Relaxed surfaces of Ba3MgRu2O9 (P63/mmc)

Miller indices refer to the conventional cell with roughly a = 5.8 Å, c = 14.1 Å. A slab's termination, or an adsorbate's site, needn't be the most stable one. Unless it was free, the lattice is the bulk crystal's, which may come from another functional.

A (0001) slab (12 Ba, 4 Mg, 36 O and 8 Ru atoms), relaxed in RPBE:
60
Lattice="5.8843 0 0 0 10.1918 0 0 0 30.2408" pbc="T T F"
Mg 0 10.182 8.421
O 1.537 9.252 8.951
O 4.347 9.252 8.951
O 0 1.734 9.112
O 2.942 6.845 9.141
O 1.394 4.181 9.229
O 4.49 4.181 9.229
Ba 0 6.621 9.286
Ba 2.942 1.851 9.489
Ru 2.942 8.456 10.026
Ru 0 3.398 10.168
O 1.627 7.754 11.438
O 4.257 7.754 11.438
O 0 4.933 11.529
Ba 2.942 5.126 11.456
O 2.942 10.03 11.468
O 1.35 2.58 11.579
O 4.534 2.58 11.579
Ba 0 10.19 11.698
Ru 2.942 8.512 12.83
Ru 0 3.386 12.89
Ba 2.942 1.731 13.852
O 0 1.76 13.947
O 1.409 4.231 13.913
O 4.475 4.231 13.913
Ba 0 6.768 13.883
O 2.942 6.867 13.866
O 1.516 9.306 13.885
O 4.368 9.306 13.885
Mg 2.942 5.1 15.075
Mg 0 10.189 15.165
O 1.533 0.866 16.328
O 4.351 0.866 16.328
O 2.942 3.337 16.294
Ba 0 3.366 16.388
O 1.426 5.983 16.355
O 4.458 5.983 16.355
O 0 8.422 16.375
Ba 2.942 8.521 16.357
Ru 2.942 1.711 17.35
Ru 0 6.776 17.41
Ba 2.942 5.098 18.542
O 2.942 0.163 18.711
O 1.592 2.516 18.662
O 4.292 2.516 18.662
O 0 5.258 18.771
O 1.315 7.534 18.802
O 4.57 7.534 18.802
Ba 0 10.162 18.785
Ru 2.942 1.697 20.073
Ru 0 6.831 20.214
Ba 0 3.245 20.751
O 1.548 0.913 21.011
O 4.336 0.913 21.011
Ba 2.942 8.666 20.954
O 2.942 3.36 21.131
O 0 8.44 21.101
O 1.405 6.034 21.287
O 4.479 6.034 21.287
Mg 2.942 5.104 21.819

A (0001) slab with H added as an adsorbate (24 Ba, 1 H, 8 Mg, 72 O and 16 Ru atoms, net moment 1 μB), relaxed in RPBE with the first 62 atoms held:
121
Lattice="5.8843 10.1918 0 -5.8843 10.1918 0 0 0 30.2408" pbc="T T F"
Mg 0 10.182 7.171
Mg 0 20.374 7.171
O -4.347 9.252 7.701
O -1.537 9.252 7.701
O 1.537 9.252 7.701
O 4.347 9.252 7.701
O 0 1.734 7.862
O -2.942 6.845 7.891
O 2.942 6.845 7.891
O 0 11.926 7.862
O -1.394 4.181 7.979
O 1.394 4.181 7.979
Ba 0 6.621 8.036
O -1.394 14.372 7.979
O 1.394 14.372 7.979
Ba 0 16.813 8.036
Ba -2.942 12.042 8.239
Ba 2.942 12.042 8.239
Ru -2.942 8.456 8.776
Ru 2.942 8.456 8.776
Ru 0 3.398 8.918
Ru 0 13.59 8.918
Ba -2.942 5.126 10.206
Ba 2.942 5.126 10.206
O -4.257 7.754 10.188
O -1.627 7.754 10.188
O 1.627 7.754 10.188
O 4.257 7.754 10.188
O -2.942 10.03 10.218
O 2.942 10.03 10.218
O -1.35 2.58 10.329
O 1.35 2.58 10.329
O 0 4.933 10.279
O -1.35 12.772 10.329
O 1.35 12.772 10.329
O 0 15.125 10.279
Ba 0 -0.002 10.448
Ba 0 10.19 10.448
Ru 0 3.386 11.64
Ru -2.942 8.512 11.58
Ru 2.942 8.512 11.58
Ru 0 13.578 11.64
Ba 0 6.768 12.633
O -2.942 6.867 12.616
O 2.942 6.867 12.616
O -4.368 9.306 12.635
O -1.516 9.306 12.635
O 1.516 9.306 12.635
O 4.368 9.306 12.635
Ba -2.942 11.922 12.602
Ba 2.942 11.922 12.602
Ba 0 16.96 12.633
O 0 1.76 12.697
O -1.409 4.231 12.663
O 1.409 4.231 12.663
O 0 11.952 12.697
O -1.409 14.423 12.663
O 1.409 14.423 12.663
Mg -2.942 5.1 13.825
Mg 2.942 5.1 13.825
Mg 0 10.189 13.915
Mg 0 20.381 13.915
O -2.966 13.531 15.018
Ba -0.024 3.374 15.127
O -1.399 5.95 15.085
O 1.447 6.03 15.103
O -0.054 8.431 15.108
Ba -2.945 8.518 15.096
Ba 2.936 8.531 15.108
O -4.325 11.026 15.061
O 1.572 11.012 15.084
O -1.503 11.091 15.095
O 4.396 11.076 15.128
O 2.923 13.518 15.078
Ba 0.016 13.557 15.118
O -1.383 16.108 15.118
O 1.461 16.217 15.133
O -0.051 18.608 15.112
Ru -0.012 6.791 16.143
Ru -2.947 11.923 16.09
Ru 2.948 11.878 16.157
Ru -0.004 16.975 16.176
Ba 2.92 5.103 17.278
Ba 2.929 15.28 17.297
Ba -0.005 0.009 17.412
O 1.533 12.634 17.414
O -4.342 12.702 17.354
O -1.648 12.785 17.419
O 0.061 5.291 17.518
O -1.378 7.479 17.522
O 1.244 7.636 17.535
Ba -0.047 10.214 17.505
O 3.017 10.346 17.522
O -2.916 10.398 17.471
O 4.252 12.748 17.505
O -1.384 17.635 17.53
O 0.118 15.519 17.603
O 1.215 17.879 17.569
Ru -3.018 11.952 18.811
Ru 2.839 11.961 18.834
Ru -0.039 6.865 18.942
Ru -0.042 17.126 18.999
Ba -0.058 3.359 19.54
Ba -0.045 13.484 19.544
Ba 2.768 8.684 19.667
Ba -2.963 8.764 19.718
O -4.421 11.115 19.705
O -0.186 8.482 19.818
O 1.515 11.114 19.785
O -1.624 11.244 19.806
O -3.138 13.633 19.841
O 2.66 13.709 19.838
O -0.348 18.78 19.799
O -1.334 5.911 20.02
O 1.478 6.254 20.024
H 4.875 10.648 20.144
O -1.291 16.102 20.084
O 1.484 16.647 20.125
O 4.309 11.44 20.231
Mg 2.925 5.174 20.55
Mg -3.018 5.232 20.556

A (0001) slab with H added as an adsorbate (24 Ba, 1 H, 8 Mg, 72 O and 16 Ru atoms, net moment 1 μB), relaxed in RPBE with the first 62 atoms held:
121
Lattice="5.8843 10.1918 0 -5.8843 10.1918 0 0 0 30.2408" pbc="T T F"
Mg 0 10.182 7.171
Mg 0 20.374 7.171
O -4.347 9.252 7.701
O -1.537 9.252 7.701
O 1.537 9.252 7.701
O 4.347 9.252 7.701
O 0 1.734 7.862
O -2.942 6.845 7.891
O 2.942 6.845 7.891
O 0 11.926 7.862
O -1.394 4.181 7.979
O 1.394 4.181 7.979
Ba 0 6.621 8.036
O -1.394 14.372 7.979
O 1.394 14.372 7.979
Ba 0 16.813 8.036
Ba -2.942 12.042 8.239
Ba 2.942 12.042 8.239
Ru -2.942 8.456 8.776
Ru 2.942 8.456 8.776
Ru 0 3.398 8.918
Ru 0 13.59 8.918
Ba -2.942 5.126 10.206
Ba 2.942 5.126 10.206
O -4.257 7.754 10.188
O -1.627 7.754 10.188
O 1.627 7.754 10.188
O 4.257 7.754 10.188
O -2.942 10.03 10.218
O 2.942 10.03 10.218
O -1.35 2.58 10.329
O 1.35 2.58 10.329
O 0 4.933 10.279
O -1.35 12.772 10.329
O 1.35 12.772 10.329
O 0 15.125 10.279
Ba 0 -0.002 10.448
Ba 0 10.19 10.448
Ru 0 3.386 11.64
Ru -2.942 8.512 11.58
Ru 2.942 8.512 11.58
Ru 0 13.578 11.64
Ba 0 6.768 12.633
O -2.942 6.867 12.616
O 2.942 6.867 12.616
O -4.368 9.306 12.635
O -1.516 9.306 12.635
O 1.516 9.306 12.635
O 4.368 9.306 12.635
Ba -2.942 11.922 12.602
Ba 2.942 11.922 12.602
Ba 0 16.96 12.633
O 0 1.76 12.697
O -1.409 4.231 12.663
O 1.409 4.231 12.663
O 0 11.952 12.697
O -1.409 14.423 12.663
O 1.409 14.423 12.663
Mg -2.942 5.1 13.825
Mg 2.942 5.1 13.825
Mg 0 10.189 13.915
Mg 0 20.381 13.915
O 2.973 13.527 15.022
Ba 0.019 3.371 15.125
O 1.397 5.945 15.1
O -1.452 6.042 15.1
O 0.062 8.434 15.122
Ba -2.935 8.535 15.103
Ba 2.946 8.52 15.096
O -1.58 11.026 15.061
O 4.325 11.019 15.065
O -4.403 11.083 15.139
O 1.506 11.091 15.093
O -2.933 13.528 15.072
Ba -0.013 13.556 15.124
O 1.391 16.12 15.11
O -1.456 16.224 15.107
O 0.058 18.615 15.123
Ru -2.945 11.887 16.144
Ru 2.949 11.914 16.091
Ru 0.004 6.789 16.155
Ru 0 16.971 16.164
Ba -2.933 5.104 17.27
Ba -2.93 15.296 17.288
O -1.52 12.662 17.385
O 4.349 12.685 17.361
O 1.647 12.781 17.411
O -0.109 5.281 17.519
O -1.245 7.649 17.54
Ba -5.875 10.18 17.479
Ba 0.042 10.184 17.521
O -2.982 10.351 17.495
O 2.912 10.384 17.474
O -4.233 12.753 17.522
O -0.129 15.481 17.55
O -1.25 17.845 17.539
O 1.361 7.444 17.556
O 1.359 17.622 17.562
Ru 3 11.944 18.805
Ru -2.79 11.961 18.816
Ru -0.007 6.848 18.966
Ru -0.026 17.059 18.981
Ba 0.021 3.314 19.486
Ba 0.039 13.478 19.533
Ba -2.9 8.698 19.649
Ba 2.983 8.763 19.734
O 4.392 11.115 19.719
O -1.491 11.073 19.766
O 1.606 11.238 19.801
O 3.126 13.629 19.833
O 0.207 18.68 19.824
O 0.207 8.441 19.859
O -2.67 13.628 19.942
O -1.569 6.296 20.01
O -1.585 16.565 20.044
O 1.224 5.803 20.052
O -4.232 11.268 20.137
O 1.203 16.032 20.094
Mg -2.976 5.168 20.54
Mg 2.934 5.179 20.558
H -3.905 11.612 20.987

A (0001) slab (24 Ba, 8 Mg, 72 O and 16 Ru atoms), relaxed in RPBE with the first 62 atoms held:
120
Lattice="5.8843 10.1918 0 -5.8843 10.1918 0 0 0 30.2408" pbc="T T F"
Mg 0 10.182 7.171
Mg 0 20.374 7.171
O -4.347 9.252 7.701
O -1.537 9.252 7.701
O 1.537 9.252 7.701
O 4.347 9.252 7.701
O 0 1.734 7.862
O -2.942 6.845 7.891
O 2.942 6.845 7.891
O 0 11.926 7.862
O -1.394 4.181 7.979
O 1.394 4.181 7.979
Ba 0 6.621 8.036
O -1.394 14.372 7.979
O 1.394 14.372 7.979
Ba 0 16.813 8.036
Ba -2.942 12.042 8.239
Ba 2.942 12.042 8.239
Ru -2.942 8.456 8.776
Ru 2.942 8.456 8.776
Ru 0 3.398 8.918
Ru 0 13.59 8.918
Ba -2.942 5.126 10.206
Ba 2.942 5.126 10.206
O -4.257 7.754 10.188
O -1.627 7.754 10.188
O 1.627 7.754 10.188
O 4.257 7.754 10.188
O -2.942 10.03 10.218
O 2.942 10.03 10.218
O -1.35 2.58 10.329
O 1.35 2.58 10.329
O 0 4.933 10.279
O -1.35 12.772 10.329
O 1.35 12.772 10.329
O 0 15.125 10.279
Ba 0 -0.002 10.448
Ba 0 10.19 10.448
Ru 0 3.386 11.64
Ru -2.942 8.512 11.58
Ru 2.942 8.512 11.58
Ru 0 13.578 11.64
Ba 0 6.768 12.633
O -2.942 6.867 12.616
O 2.942 6.867 12.616
O -4.368 9.306 12.635
O -1.516 9.306 12.635
O 1.516 9.306 12.635
O 4.368 9.306 12.635
Ba -2.942 11.922 12.602
Ba 2.942 11.922 12.602
Ba 0 16.96 12.633
O 0 1.76 12.697
O -1.409 4.231 12.663
O 1.409 4.231 12.663
O 0 11.952 12.697
O -1.409 14.423 12.663
O 1.409 14.423 12.663
Mg -2.942 5.1 13.825
Mg 2.942 5.1 13.825
Mg 0 10.189 13.915
Mg 0 20.381 13.915
O -2.908 13.527 15.036
O 2.976 13.526 15.035
Ba 0.001 3.369 15.137
O 1.404 5.938 15.12
O -1.447 6.038 15.096
O 0.068 8.429 15.138
Ba -2.938 8.522 15.103
Ba 2.944 8.522 15.105
O -1.555 11.023 15.073
O 4.329 11.022 15.073
O -4.372 11.091 15.078
O 1.511 11.091 15.079
Ba 0.002 13.562 15.138
O 1.402 16.131 15.122
O -1.448 16.232 15.096
O 0.069 18.622 15.14
Ru -2.942 11.905 16.094
Ru 2.942 11.904 16.095
Ru -0.002 6.779 16.169
Ru -0.004 16.972 16.17
Ba -2.936 5.101 17.288
Ba -2.938 15.292 17.288
O -1.561 12.659 17.392
O 4.325 12.658 17.391
O -4.259 12.762 17.413
O 1.629 12.765 17.413
O -0.138 5.268 17.528
O -1.269 7.634 17.536
Ba 0.004 10.166 17.535
O -3.001 10.364 17.467
O 2.882 10.366 17.467
O -0.144 15.461 17.528
O -1.27 17.826 17.538
Ba 0.004 20.358 17.536
O 1.332 7.42 17.605
O 1.33 17.611 17.608
Ru -2.929 11.91 18.816
Ru 2.959 11.912 18.817
Ru -0.069 6.822 18.988
Ru -0.07 17.01 18.99
Ba -0.002 3.234 19.518
Ba -0.01 13.423 19.521
Ba -2.96 8.72 19.726
Ba 2.924 8.718 19.73
O -1.56 11.063 19.748
O 4.325 11.06 19.745
O -4.341 11.196 19.785
O 1.546 11.197 19.784
O 0.131 8.413 19.886
O -2.806 13.585 19.859
O 3.086 13.583 19.859
O 0.137 18.6 19.889
O -1.671 6.285 19.98
O -1.67 16.478 19.986
O 1.118 5.767 20.117
O 1.116 15.946 20.111
Mg 2.844 15.319 20.548
Mg 2.844 5.128 20.551

A (0001) slab with CH3 added as an adsorbate (24 Ba, 1 C, 3 H, 8 Mg, 72 O and 16 Ru atoms, net moment 0.9 μB), relaxed in RPBE with the first 62 atoms held:
124
Lattice="5.8843 10.1918 0 -5.8843 10.1918 0 0 0 30.2408" pbc="T T F"
Mg 0 10.182 7.171
Mg 0 20.374 7.171
O -4.347 9.252 7.701
O -1.537 9.252 7.701
O 1.537 9.252 7.701
O 4.347 9.252 7.701
O 0 1.734 7.862
O -2.942 6.845 7.891
O 2.942 6.845 7.891
O 0 11.926 7.862
O -1.394 4.181 7.979
O 1.394 4.181 7.979
Ba 0 6.621 8.036
O -1.394 14.372 7.979
O 1.394 14.372 7.979
Ba 0 16.813 8.036
Ba -2.942 12.042 8.239
Ba 2.942 12.042 8.239
Ru -2.942 8.456 8.776
Ru 2.942 8.456 8.776
Ru 0 3.398 8.918
Ru 0 13.59 8.918
Ba -2.942 5.126 10.206
Ba 2.942 5.126 10.206
O -4.257 7.754 10.188
O -1.627 7.754 10.188
O 1.627 7.754 10.188
O 4.257 7.754 10.188
O -2.942 10.03 10.218
O 2.942 10.03 10.218
O -1.35 2.58 10.329
O 1.35 2.58 10.329
O 0 4.933 10.279
O -1.35 12.772 10.329
O 1.35 12.772 10.329
O 0 15.125 10.279
Ba 0 -0.002 10.448
Ba 0 10.19 10.448
Ru 0 3.386 11.64
Ru -2.942 8.512 11.58
Ru 2.942 8.512 11.58
Ru 0 13.578 11.64
Ba 0 6.768 12.633
O -2.942 6.867 12.616
O 2.942 6.867 12.616
O -4.368 9.306 12.635
O -1.516 9.306 12.635
O 1.516 9.306 12.635
O 4.368 9.306 12.635
Ba -2.942 11.922 12.602
Ba 2.942 11.922 12.602
Ba 0 16.96 12.633
O 0 1.76 12.697
O -1.409 4.231 12.663
O 1.409 4.231 12.663
O 0 11.952 12.697
O -1.409 14.423 12.663
O 1.409 14.423 12.663
Mg -2.942 5.1 13.825
Mg 2.942 5.1 13.825
Mg 0 10.189 13.915
Mg 0 20.381 13.915
O 2.9 13.526 15.022
Ba 0.017 3.365 15.128
O -1.399 5.936 15.118
O 1.447 6.035 15.083
O -0.065 8.426 15.119
Ba -2.943 8.534 15.096
Ba 2.945 8.522 15.094
O -4.345 11.011 15.113
O 1.547 11.021 15.085
O -1.521 11.091 15.083
O 4.367 11.089 15.078
O -2.987 13.523 15.071
Ba -0.014 13.56 15.119
O -1.403 16.13 15.121
O 1.445 16.228 15.095
O -0.074 18.622 15.132
Ru -2.948 11.884 16.141
Ru 2.942 11.915 16.092
Ru 0.011 6.784 16.151
Ru 0.003 16.977 16.168
Ba -2.929 15.301 17.288
Ba 2.924 15.294 17.271
O 1.564 12.68 17.39
O -1.611 12.767 17.441
O 4.262 12.791 17.389
O 0.157 5.283 17.529
O 1.291 7.648 17.5
Ba 0.027 10.201 17.501
O -2.864 10.341 17.489
O 3.009 10.389 17.479
O -4.333 12.628 17.461
O 0.133 15.475 17.539
O 1.276 17.837 17.525
Ba -0.004 20.366 17.522
O -1.322 7.438 17.583
O -1.332 17.631 17.596
Ru -2.877 11.957 18.812
Ru 2.945 11.951 18.813
Ru 0.099 6.861 18.961
Ru 0.066 17.041 18.987
Ba 0.019 3.338 19.461
Ba 0.014 13.47 19.537
Ba -2.832 8.649 19.597
Ba 2.958 8.758 19.724
O -0.076 8.475 19.83
O 1.579 11.118 19.759
O -1.556 11.222 19.85
O 4.368 11.253 19.776
O 2.827 13.636 19.836
O -3.093 13.645 19.879
O -0.145 18.644 19.865
O 1.677 6.33 19.981
O -4.338 11.032 19.966
O 1.666 16.503 19.983
O -1.126 5.852 20.102
O -1.104 15.999 20.137
Mg -2.833 5.172 20.544
Mg -2.835 15.369 20.556
C -4.351 11.123 21.377
H -4.372 12.17 21.745
H -5.235 10.59 21.762
H -3.436 10.689 21.836

A (0001) slab with CH3 added as an adsorbate (24 Ba, 1 C, 3 H, 8 Mg, 72 O and 16 Ru atoms, net moment 1 μB), relaxed in RPBE with the first 62 atoms held:
124
Lattice="5.8843 10.1918 0 -5.8843 10.1918 0 0 0 30.2408" pbc="T T F"
Mg 0 10.182 7.171
Mg 0 20.374 7.171
O -4.347 9.252 7.701
O -1.537 9.252 7.701
O 1.537 9.252 7.701
O 4.347 9.252 7.701
O 0 1.734 7.862
O -2.942 6.845 7.891
O 2.942 6.845 7.891
O 0 11.926 7.862
O -1.394 4.181 7.979
O 1.394 4.181 7.979
Ba 0 6.621 8.036
O -1.394 14.372 7.979
O 1.394 14.372 7.979
Ba 0 16.813 8.036
Ba -2.942 12.042 8.239
Ba 2.942 12.042 8.239
Ru -2.942 8.456 8.776
Ru 2.942 8.456 8.776
Ru 0 3.398 8.918
Ru 0 13.59 8.918
Ba -2.942 5.126 10.206
Ba 2.942 5.126 10.206
O -4.257 7.754 10.188
O -1.627 7.754 10.188
O 1.627 7.754 10.188
O 4.257 7.754 10.188
O -2.942 10.03 10.218
O 2.942 10.03 10.218
O -1.35 2.58 10.329
O 1.35 2.58 10.329
O 0 4.933 10.279
O -1.35 12.772 10.329
O 1.35 12.772 10.329
O 0 15.125 10.279
Ba 0 -0.002 10.448
Ba 0 10.19 10.448
Ru 0 3.386 11.64
Ru -2.942 8.512 11.58
Ru 2.942 8.512 11.58
Ru 0 13.578 11.64
Ba 0 6.768 12.633
O -2.942 6.867 12.616
O 2.942 6.867 12.616
O -4.368 9.306 12.635
O -1.516 9.306 12.635
O 1.516 9.306 12.635
O 4.368 9.306 12.635
Ba -2.942 11.922 12.602
Ba 2.942 11.922 12.602
Ba 0 16.96 12.633
O 0 1.76 12.697
O -1.409 4.231 12.663
O 1.409 4.231 12.663
O 0 11.952 12.697
O -1.409 14.423 12.663
O 1.409 14.423 12.663
Mg -2.942 5.1 13.825
Mg 2.942 5.1 13.825
Mg 0 10.189 13.915
Mg 0 20.381 13.915
O -2.906 13.519 15.02
O 2.968 13.52 15.015
Ba -0.007 3.391 15.127
O -1.427 6.009 15.14
O 0.064 8.413 15.138
Ba -2.923 8.508 15.079
Ba 2.923 8.514 15.113
O -1.543 11.023 15.085
O 4.338 11.027 15.084
O -4.359 11.077 15.051
O 1.516 11.08 15.066
Ba -0.004 13.566 15.128
O 1.418 16.136 15.132
O -1.429 16.229 15.074
O 0.087 18.621 15.138
O 1.421 5.933 15.163
Ru -2.955 11.901 16.083
Ru 2.933 11.91 16.083
Ru 0.027 6.79 16.232
Ru -0.002 16.973 16.164
Ba -2.92 5.111 17.287
Ba 2.942 5.111 17.273
O -4.311 12.745 17.359
O -1.598 12.676 17.396
O 4.291 12.691 17.391
O 1.59 12.769 17.377
Ba -0.02 10.175 17.516
Ba 5.855 10.178 17.504
O -3.012 10.36 17.46
O 2.875 10.383 17.462
O -0.167 15.462 17.522
O -1.292 17.834 17.493
O 1.341 7.492 17.619
O -1.29 7.644 17.553
O 1.302 17.607 17.648
O -0.118 5.285 17.672
Ru -2.999 11.92 18.78
Ru 2.905 11.94 18.797
Ru -0.175 6.906 19.007
Ru -0.144 17.012 18.977
Ba -0.076 3.214 19.535
Ba -0.059 13.424 19.485
Ba -3.049 8.721 19.732
Ba 2.909 8.754 19.687
O -4.42 11.191 19.732
O 1.485 11.212 19.746
O -1.646 11.12 19.769
O 4.275 11.12 19.754
O -2.991 13.635 19.786
O 2.982 13.617 19.829
O -1.817 16.489 19.897
O 0.018 18.603 19.887
O -1.805 6.326 20.02
O 0.105 8.429 19.965
O 0.961 15.941 20.172
Mg 2.723 15.347 20.54
Mg 2.807 5.119 20.61
O 1.002 5.79 20.805
C 0.496 6.149 22.093
H 0.263 7.225 22.138
H -0.432 5.6 22.335
H 1.229 5.918 22.895
